Relaxed structures from a DFT study of W(NtBu)2(NMe2)2 adsorbed on bare Mo(110)

They can include metastable forms and reference structures, such as a clean host or a free molecule. Learned potentials proposed many of the starting structures, and made any amorphous part.

A slab (C12H30Mo88N4W), relaxed in rev-vdW-DF2 with the first 44 atoms held:
135
Lattice="12.98 0 0 -6.1082 11.8777 0 0 0 31.0403" pbc="T T F"
Mo 6.49 0 5.006
Mo 9.162 0.54 5.006
Mo 11.834 1.079 5.006
Mo 1.527 1.62 5.006
Mo 4.199 2.16 5.006
Mo 6.872 2.7 5.006
Mo 9.544 3.239 5.006
Mo -0.763 3.779 5.006
Mo 1.909 4.32 5.006
Mo 4.581 4.859 5.006
Mo 7.253 5.399 5.006
Mo -3.054 5.939 5.006
Mo -0.382 6.478 5.006
Mo 2.291 7.019 5.006
Mo 4.963 7.559 5.006
Mo 7.635 8.098 5.006
Mo -2.673 8.638 5.006
Mo 0 9.178 5.006
Mo 2.673 9.719 5.006
Mo 5.345 10.258 5.006
Mo -4.963 10.798 5.006
Mo -2.291 11.338 5.006
Mo 0 0 7.232
Mo 2.672 0.54 7.232
Mo 5.345 1.079 7.232
Mo 8.017 1.62 7.232
Mo 10.69 2.16 7.232
Mo 0.381 2.7 7.232
Mo 3.054 3.239 7.232
Mo 5.726 3.779 7.232
Mo 8.399 4.32 7.232
Mo -1.909 4.859 7.232
Mo 0.764 5.399 7.232
Mo 3.435 5.939 7.232
Mo 6.108 6.478 7.232
Mo 8.78 7.019 7.232
Mo -1.527 7.559 7.232
Mo 1.145 8.098 7.232
Mo 3.818 8.638 7.232
Mo 6.49 9.178 7.232
Mo -3.818 9.719 7.232
Mo -1.146 10.258 7.232
Mo 1.527 10.798 7.232
Mo 4.199 11.338 7.232
Mo 4.967 7.558 9.443
Mo -2.279 11.31 9.415
Mo 6.494 0.011 9.465
Mo 9.169 0.537 9.472
Mo 11.847 1.099 9.491
Mo 1.507 1.622 9.511
Mo 4.191 2.143 9.473
Mo 6.869 2.7 9.474
Mo 9.547 3.239 9.468
Mo -0.766 3.79 9.473
Mo 1.896 4.304 9.495
Mo 4.563 4.838 9.474
Mo 7.262 5.399 9.472
Mo 9.915 5.929 9.471
Mo -0.381 6.485 9.464
Mo 2.293 7.013 9.46
Mo 7.643 8.109 9.486
Mo -2.685 8.619 9.487
Mo 0.012 9.175 9.455
Mo 2.679 9.725 9.455
Mo 5.368 10.277 9.482
Mo -4.946 10.809 9.464
Mo 2.708 0.467 11.599
Mo 5.349 1.085 11.623
Mo 7.999 1.629 11.593
Mo 10.707 2.173 11.617
Mo 5.702 3.775 11.602
Mo 8.395 4.339 11.623
Mo -1.941 4.863 11.572
Mo 0.753 5.446 11.627
Mo 3.455 5.961 11.58
Mo 6.101 6.466 11.598
Mo -1.506 7.559 11.575
Mo 1.164 8.146 11.584
Mo 3.799 8.622 11.595
Mo 6.459 9.18 11.573
Mo -1.131 10.271 11.556
Mo 1.532 10.809 11.612
Mo 4.174 11.319 11.61
Mo 0.409 2.747 11.701
Mo 8.718 7.013 11.705
Mo -3.76 9.663 11.699
Mo 3.033 3.264 11.77
Mo 6.829 11.86 11.805
N -3.982 8.317 13.454
N 1.766 3.096 13.588
H 1.412 5.959 13.592
H -1.869 7.931 13.74
W 1.731 1.146 13.812
H 10.419 1.627 13.818
H 6.906 8.64 13.799
H 4.15 11.192 13.847
N 0.005 0.299 13.887
H -0.12 4.986 13.992
H 3.654 4.994 14.098
H 4.688 1.776 14.21
C 0.88 5.302 14.343
C -2.814 8.075 14.314
C 7.855 8.504 14.36
H -1.231 2.581 14.577
H 5.161 0.124 14.719
C 11.094 1.71 14.705
C 1.747 4.104 14.715
H 5.32 10.143 14.71
C 4.798 11.108 14.749
C 11.881 0.403 14.887
H -2.962 7.173 14.937
C 4.544 1.007 14.987
C 3.18 4.569 15.003
H 7.701 7.616 15.003
H -2.614 8.941 14.974
H 7.999 9.395 15
N 3.137 0.641 15.112
H 0.731 5.989 15.191
H 3.806 3.728 15.337
H 10.413 1.891 15.553
H 4.089 11.101 15.594
H 3.181 5.344 15.786
H 4.924 1.414 15.945
H 0.136 3.2 15.897
C 1.184 3.504 16.012
H -2.427 10.773 16.17
C -3.148 11.61 16.236
C 12.455 0.322 16.315
H 1.784 2.638 16.331
H -4.159 11.19 16.257
H 0.268 1.06 16.483
H 6.756 11.195 16.495
H 1.228 4.258 16.814
H 11.66 0.498 17.055
H 3.145 0.25 17.197

A slab (C12H30Mo88N4W), relaxed in vdW-DF2 with the first 44 atoms held:
135
Lattice="13.3105 0 0 -6.2638 12.1802 0 0 0 31.8308" pbc="T T F"
Mo 6.656 0 5.134
Mo 9.395 0.553 5.134
Mo 12.136 1.107 5.134
Mo 1.566 1.661 5.134
Mo 4.306 2.215 5.134
Mo 7.047 2.768 5.134
Mo 9.787 3.322 5.134
Mo -0.782 3.875 5.134
Mo 1.957 4.43 5.134
Mo 4.698 4.983 5.134
Mo 7.438 5.536 5.134
Mo -3.132 6.09 5.134
Mo -0.391 6.643 5.134
Mo 2.349 7.198 5.134
Mo 5.09 7.751 5.134
Mo 7.829 8.305 5.134
Mo -2.741 8.858 5.134
Mo 0 9.412 5.134
Mo 2.74 9.966 5.134
Mo 5.481 10.52 5.134
Mo -5.09 11.073 5.134
Mo -2.349 11.626 5.134
Mo 0 0 7.417
Mo 2.74 0.553 7.417
Mo 5.481 1.107 7.417
Mo 8.222 1.661 7.417
Mo 10.962 2.215 7.417
Mo 0.391 2.768 7.417
Mo 3.132 3.322 7.417
Mo 5.872 3.875 7.417
Mo 8.613 4.43 7.417
Mo -1.957 4.983 7.417
Mo 0.783 5.536 7.417
Mo 3.523 6.09 7.417
Mo 6.264 6.643 7.417
Mo 9.004 7.198 7.417
Mo -1.566 7.751 7.417
Mo 1.175 8.305 7.417
Mo 3.915 8.858 7.417
Mo 6.656 9.412 7.417
Mo -3.915 9.966 7.417
Mo -1.175 10.52 7.417
Mo 1.566 11.073 7.417
Mo 4.306 11.626 7.417
Mo 6.66 0.009 9.707
Mo 9.397 0.551 9.714
Mo 12.146 1.123 9.724
Mo 4.297 2.192 9.716
Mo 7.038 2.771 9.716
Mo 9.782 3.319 9.708
Mo -0.792 3.88 9.709
Mo 1.956 4.421 9.735
Mo 4.674 4.958 9.724
Mo 7.441 5.538 9.713
Mo 10.166 6.075 9.714
Mo -0.387 6.648 9.707
Mo 2.361 7.199 9.701
Mo 5.093 7.752 9.688
Mo 7.843 8.319 9.734
Mo -2.755 8.836 9.742
Mo 0.019 9.411 9.698
Mo 2.751 9.975 9.704
Mo 5.515 10.553 9.738
Mo -5.065 11.087 9.722
Mo -2.337 11.588 9.658
Mo 1.549 1.659 9.764
Mo 2.786 0.477 11.9
Mo 5.487 1.103 11.902
Mo 8.204 1.675 11.9
Mo 10.951 2.217 11.888
Mo 0.371 2.809 11.929
Mo 5.827 3.868 11.904
Mo 8.605 4.452 11.917
Mo -1.994 4.978 11.862
Mo 0.782 5.578 11.867
Mo 3.533 6.123 11.892
Mo 6.253 6.634 11.881
Mo -1.514 7.739 11.857
Mo 1.194 8.35 11.886
Mo 3.897 8.859 11.886
Mo 6.616 9.447 11.854
Mo -1.164 10.529 11.856
Mo 1.572 11.085 11.91
Mo 4.291 11.643 11.913
Mo 8.925 7.178 12.001
Mo -3.842 9.895 12.035
Mo 3.113 3.371 12.121
Mo 13.279 0.017 12.229
N -4.095 8.422 13.85
N 2.109 3.238 14.115
W 1.861 1.297 14.169
H 0.865 5.813 14.179
H -1.992 8.031 14.159
H 7.146 8.844 14.237
N 0.141 0.346 14.335
H 3.366 5.747 14.437
H 4.511 11.544 14.44
H 11.143 1.857 14.651
C -2.941 8.03 14.714
C 8.04 8.502 14.766
H -0.172 4.566 14.931
C 0.74 5.152 15.053
H -3.089 7.027 15.133
H 5.34 0.761 15.163
H 7.806 7.52 15.202
H 5.653 10.395 15.159
C 1.976 4.25 15.256
C 3.248 5.13 15.334
C 5.165 11.36 15.301
H 4.524 2.314 15.392
H 4.149 4.525 15.443
H -2.147 10.874 15.41
C 12.459 0.316 15.483
N 3.237 0.621 15.469
H -2.805 8.733 15.544
C 11.695 1.661 15.577
H 8.229 9.203 15.589
C 4.538 1.276 15.714
H -0.937 2.498 15.747
H -3.901 10.889 15.671
H 0.614 5.828 15.904
C -2.972 11.4 15.91
H 3.177 5.81 16.187
H 4.517 11.299 16.18
H 10.969 1.631 16.395
C 1.814 3.541 16.632
H 0.909 2.935 16.665
C 13.215 0.045 16.814
H 4.784 1.235 16.785
H 7.407 11.234 16.798
H 2.666 2.903 16.862
H 0.691 0.779 16.993
H -2.807 11.346 16.996
H 1.734 4.297 17.417
H 12.515 0.082 17.654
